Relaxed structures: Zn0.1875Cd0.125Mg0.6875S/Zn0.1875Mg0.8125S0.3125Se0.4375Te0.25 on Zn0.3125Mg0.6875Se(001)

Each layer is strained to the substrate's lattice, and an alloy is one quasirandom cell.

Bulk Zn0.1875Cd0.125Mg0.6875S, strained in its (001) plane (2 Cd, 11 Mg, 16 S and 3 Zn atoms), relaxed in r2SCAN+rVV10:
32
Lattice="8.2647 0 0 0 8.2647 0 0 0 10.5749" pbc="T T T"
Mg 4.133 4.133 0.689
Mg 8.264 4.133 0.687
Zn 4.146 8.249 0.681
Zn 8.248 8.25 0.658
S 2.058 0.005 1.874
S 6.205 0.002 1.903
S 2.074 4.135 1.99
S 6.19 4.143 1.994
Mg 2.076 2.035 3.264
Mg 6.187 2.05 3.267
Mg 2.073 6.242 3.261
Mg 6.188 6.234 3.264
S 8.261 6.142 4.55
S 4.132 1.998 4.64
S 0.001 2.127 4.564
S 4.136 6.259 4.621
Mg 4.134 4.134 5.924
Zn 4.15 8.249 5.902
Cd 8.254 8.262 5.939
Mg 8.263 4.14 5.962
S 2.193 8.214 7.215
S 6.188 4.128 7.307
S 2.076 4.207 7.271
S 6.076 8.248 7.264
Cd 2.097 2.048 8.631
Mg 6.187 2.028 8.604
Mg 6.166 6.21 8.635
Mg 2.076 6.244 8.652
S 4.203 2.004 10.041
S 8.212 1.999 9.994
S 4.128 6.251 10
S 8.252 6.259 9.954

Bulk Zn0.1875Mg0.8125S0.3125Se0.4375Te0.25, strained in its (001) plane (13 Mg, 5 S, 7 Se, 4 Te and 3 Zn atoms), relaxed in r2SCAN+rVV10:
32
Lattice="8.2647 0 0 0 8.2647 0 0 0 11.9939" pbc="T T T"
Mg 8.208 4.139 0.718
Mg 4.179 4.246 0.821
Mg 8.211 8.258 0.888
Mg 4.185 8.155 0.973
Se 2.04 4.223 2.2
S 2.053 8.176 2.202
S 6.211 8.205 2.347
Se 6.213 4.191 2.363
Mg 2.067 2.006 3.436
Zn 6.182 1.979 3.57
Mg 2.124 6.264 3.786
Zn 6.163 6.292 3.771
Te 4.154 1.999 5.171
Te 8.23 2 5.157
S 4.225 6.277 5.166
Se 8.192 6.275 5.168
Mg 4.307 4.302 6.618
Mg 8.146 4.246 6.676
Mg 4.158 8.1 6.873
Mg 8.215 8.153 6.909
Te 2.103 4.207 8.225
S 2.054 8.19 8.222
Se 6.216 4.111 8.324
S 6.193 8.259 8.31
Zn 6.265 1.975 9.641
Mg 1.952 1.892 9.67
Mg 6.203 6.259 9.763
Mg 2.065 6.375 9.875
Te 4.199 2.014 11.237
Se 8.182 2.006 11.232
Se 4.172 6.259 11.29
Se 8.227 6.261 11.3

A superlattice of the two layers (2 Cd, 36 Mg, 32 S, 10 Se, 6 Te and 10 Zn atoms), relaxed in r2SCAN:
96
Lattice="8.2647 0 0 0 8.2647 0 0 0 33.8817" pbc="T T T"
Mg 4.154 4.327 0.561
Zn 4.158 8.126 0.554
Zn 8.244 8.178 0.625
Mg 8.25 4.256 0.708
S 2.09 8.199 1.831
S 2.12 4.177 1.938
S 6.177 8.207 1.865
S 6.149 4.171 1.971
Mg 2.11 2.027 3.184
Mg 6.159 2.029 3.206
Mg 2.099 6.223 3.294
Mg 6.172 6.223 3.299
S 0.006 2.121 4.481
S -0.001 6.134 4.55
S 4.13 1.994 4.619
S 4.14 6.251 4.667
Cd 8.255 0.015 5.919
Mg 4.141 4.114 5.944
Mg 8.255 4.113 5.938
Zn 4.149 8.262 5.923
S 2.185 8.214 7.229
S 6.085 0 7.279
S 6.197 4.119 7.318
S 2.065 4.19 7.265
Mg 6.17 2.035 8.647
Mg 6.172 6.216 8.644
Cd 2.089 2.047 8.66
Mg 2.088 6.227 8.656
S 8.202 1.997 10.026
S 4.132 6.233 10.031
S 8.26 6.253 9.972
S 4.191 2.013 10.089
Mg 4.132 4.133 11.349
Mg 8.258 4.132 11.288
Zn 4.137 8.242 11.299
Zn 8.25 8.245 11.272
S 2.052 0.001 12.513
S 6.204 8.258 12.523
S 2.044 4.118 12.636
S 6.214 4.122 12.64
Mg 2.049 2.023 13.941
Mg 6.207 2.023 13.927
Mg 2.05 6.229 13.904
Mg 6.204 6.226 13.894
S 4.138 6.232 15.21
S 8.249 6.233 15.241
S 4.137 2.028 15.27
S 8.25 2.025 15.317
Mg 4.155 4.159 16.53
Mg 8.23 4.164 16.567
Mg 4.146 8.232 16.64
Mg 8.242 8.221 16.689
Se 2.077 4.229 17.995
S 2.081 8.187 17.971
Se 6.174 4.184 18.106
S 6.172 8.21 18.053
Mg 2.071 2.007 19.217
Zn 6.176 1.97 19.309
Zn 6.131 6.302 19.503
Mg 2.151 6.287 19.552
Te 4.164 2.005 20.942
Te 8.219 1.997 20.913
Se 8.184 6.282 20.903
S 4.228 6.291 20.953
Mg 4.308 4.306 22.387
Mg 8.129 4.253 22.42
Mg 4.17 8.122 22.65
Mg 8.239 8.151 22.668
Te 2.088 4.212 23.987
S 2.064 8.203 24.001
Se 6.216 4.12 24.095
S 6.212 8.262 24.08
Zn 6.269 1.979 25.42
Mg 1.949 1.903 25.454
Mg 6.207 6.269 25.537
Mg 2.071 6.383 25.644
Te 4.2 2.019 27.026
Se 8.184 2.006 27.024
Se 4.176 6.265 27.081
Se 8.233 6.256 27.076
Mg 8.212 4.143 28.501
Mg 4.174 4.249 28.614
Mg 8.203 8.245 28.663
Mg 4.188 8.164 28.766
Se 2.035 4.225 29.997
S 2.043 8.192 29.974
Se 6.22 4.192 30.155
S 6.22 8.202 30.157
Mg 2.059 2.002 31.231
Zn 6.209 1.986 31.378
Mg 2.11 6.298 31.556
Zn 6.169 6.283 31.605
S 4.188 6.279 32.938
Te 4.153 2.012 32.954
Te 8.248 2.028 32.99
Se 8.22 6.25 32.992
